Relaxed crystal structures

ZnSe (P4/nmm), relaxed in r2SCAN+rVV10:
{"group": "P4/nmm", "origin": 1, "cell": {"a": 4.07, "c": 5.375}, "sites": [["Zn", "2a", 0, 0, 0], ["Se", "2c", 0, 0.5, 0.2711]]}

MgZnSe2 (P-4m2), relaxed in r2SCAN+rVV10:
{"group": "P-4m2", "cell": {"a": 4.317, "c": 5.003}, "sites": [["Zn", "1a", 0, 0, 0], ["Mg", "1b", 0.5, 0.5, 0], ["Se", "2g", 0, 0.5, 0.2717]]}

CdZnSe2 (P-4m2), relaxed in r2SCAN+rVV10:
{"group": "P-4m2", "cell": {"a": 4.388, "c": 4.92}, "sites": [["Zn", "1a", 0, 0, 0], ["Cd", "1b", 0.5, 0.5, 0], ["Se", "2g", 0, 0.5, 0.2928]]}

CdZnSeS (P3m1), relaxed in r2SCAN+rVV10:
{"group": "P3m1", "cell": {"a": 4.053, "c": 6.667}, "sites": [["Zn", "1b", "1/3", "2/3", 0], ["S", "1b", "1/3", "2/3", 0.3479], ["Cd", "1c", "2/3", "1/3", 0.486], ["Se", "1c", "2/3", "1/3", 0.8811]]}

CaZnSe2 (P-4m2), relaxed in r2SCAN+rVV10:
{"group": "P-4m2", "cell": {"a": 4.791, "c": 4.078}, "sites": [["Zn", "1a", 0, 0, 0], ["Ca", "1b", 0.5, 0.5, 0], ["Se", "2g", 0, 0.5, 0.3179]]}

ZnSe (P-3m1), relaxed in r2SCAN+rVV10:
{"group": "P-3m1", "cell": {"a": 4.027, "c": 6.559}, "sites": [["Zn", "2d", "1/3", "2/3", 0.1455], ["Se", "2d", "1/3", "2/3", 0.7444]]}

HgZnSeS (P3m1), relaxed in r2SCAN+rVV10:
{"group": "P3m1", "cell": {"a": 4.059, "c": 6.709}, "sites": [["Zn", "1b", "1/3", "2/3", 0], ["S", "1b", "1/3", "2/3", 0.3448], ["Hg", "1c", "2/3", "1/3", 0.4924], ["Se", "1c", "2/3", "1/3", 0.8837]]}
